Relaxed surfaces of V11S20 (C2/m)

Miller indices refer to the conventional cell with roughly a = 51.2 Å, b = 3.4 Å, c = 8.5 Å, beta = 105.3°. A slab's termination, or an adsorbate's site, needn't be the most stable one. Unless it was free, the lattice is the bulk crystal's, which may come from another functional.

A (311) slab (80 S and 44 V atoms, net moment 60 μB), relaxed in r2SCAN:
124
Lattice="9.172 0 0 4.6418 25.7636 0 0 0 28.2038" pbc="T T F"
S 5.931 16.445 7.161
S 8.412 19.386 7.7
S 3.782 10.658 8.239
V 6.82 18.064 8.24
S 9.929 12.279 8.291
S 6.864 13.457 8.275
S 5.296 19.556 8.668
S 8.752 22.502 8.8
V 5.039 12.396 8.944
S 3.242 5.106 9.189
S 3.637 14.075 9.249
V 7.217 20.919 9.17
S 5.573 8.026 9.382
V 5.602 15.459 9.359
V 10.853 10.588 9.458
S 5.624 22.51 9.574
V 8.229 12.052 9.689
S 8.8 25.568 9.76
V 4.012 6.799 10.133
S 7.332 17.067 10.088
V 7.466 23.789 10.141
S 4.078 17.085 10.332
S 2.384 8.312 10.351
S 8.772 9.987 10.434
V 4.27 9.8 10.498
S 5.868 25.483 10.454
S 5.902 11.571 10.819
S 4.573 2.739 10.877
V 5.643 18.713 10.972
V 2.955 1.216 11.094
S 1.266 2.773 11.234
S 7.561 20.163 11.202
S 2.597 11.528 11.397
S 8.781 13.306 11.494
S 4.017 20.266 11.47
V 3.968 13.557 11.599
V 3.027 4.162 11.683
S 5.89 14.822 11.711
V 5.825 21.708 11.919
S 4.592 6.032 12.09
S 1.325 5.895 12.212
S 7.705 23.232 12.245
S 11.552 14.975 12.305
S 13.357 23.33 12.34
V 9.438 11.235 12.372
V 4.286 16.508 12.565
V 2.8 7.6 12.757
S 4.625 9.164 12.785
V 6.86 12.778 12.776
V 5.925 24.826 12.812
S 6.068 17.958 13.089
S 3.162 0.597 13.171
S 8.84 0.703 13.186
S 11.807 17.985 13.294
S 10.363 9.187 13.381
S 7.504 10.756 13.626
V 1.44 2.268 13.655
V 3.061 10.561 13.71
V 4.404 19.552 13.681
S 4.531 12.57 13.787
S 3.228 3.772 13.917
S 8.894 3.814 14.081
S 6.143 21.076 14.123
S 11.81 21.117 14.286
S 10.507 12.32 14.417
V 1.462 5.338 14.523
V 2.804 14.329 14.494
V 4.425 22.622 14.549
S 7.533 14.134 14.578
S 4.675 15.703 14.822
S 3.231 6.905 14.91
S 6.198 24.186 15.018
S 11.876 24.293 15.033
S 8.97 6.931 15.115
V 9.112 0.063 15.392
V 8.178 12.111 15.428
S 10.412 15.726 15.419
V 12.238 17.29 15.447
V 1.58 8.382 15.639
V 5.6 13.654 15.831
S 1.68 1.559 15.864
S 3.485 9.915 15.899
S 7.333 1.658 15.958
S 4.541 18.995 15.992
S 10.446 18.857 16.114
V 9.213 3.182 16.285
S 9.147 10.068 16.493
V 12.011 20.727 16.521
V 11.069 11.333 16.605
S 1.849 4.623 16.733
S 6.257 11.584 16.71
S 3.269 13.362 16.807
S 7.477 4.727 17.001
S 4.599 22.117 16.97
V 12.083 23.674 17.109
V 9.394 6.177 17.232
S 10.464 22.151 17.327
S 9.136 13.319 17.384
V 10.768 15.09 17.705
S 6.265 14.903 17.77
S 4.64 25.17 17.75
S 1.787 7.805 17.872
S 3.481 16.578 17.852
V 7.572 1.101 18.063
S 7.706 7.823 18.116
V 11.026 18.09 18.071
S 10.879 25.085 18.444
V 6.808 12.837 18.515
S 9.414 2.379 18.629
V 4.184 14.301 18.746
V 9.436 9.431 18.845
S 9.465 16.863 18.822
V 7.821 3.97 19.034
S 2.229 10.815 18.955
S 11.795 19.784 19.015
V 9.998 12.493 19.26
S 6.285 2.388 19.404
S 9.742 5.334 19.536
S 8.174 11.433 19.929
S 5.108 12.61 19.913
V 8.217 6.826 19.964
S 11.256 14.231 19.965
S 6.626 5.504 20.504
S 9.107 8.444 21.043
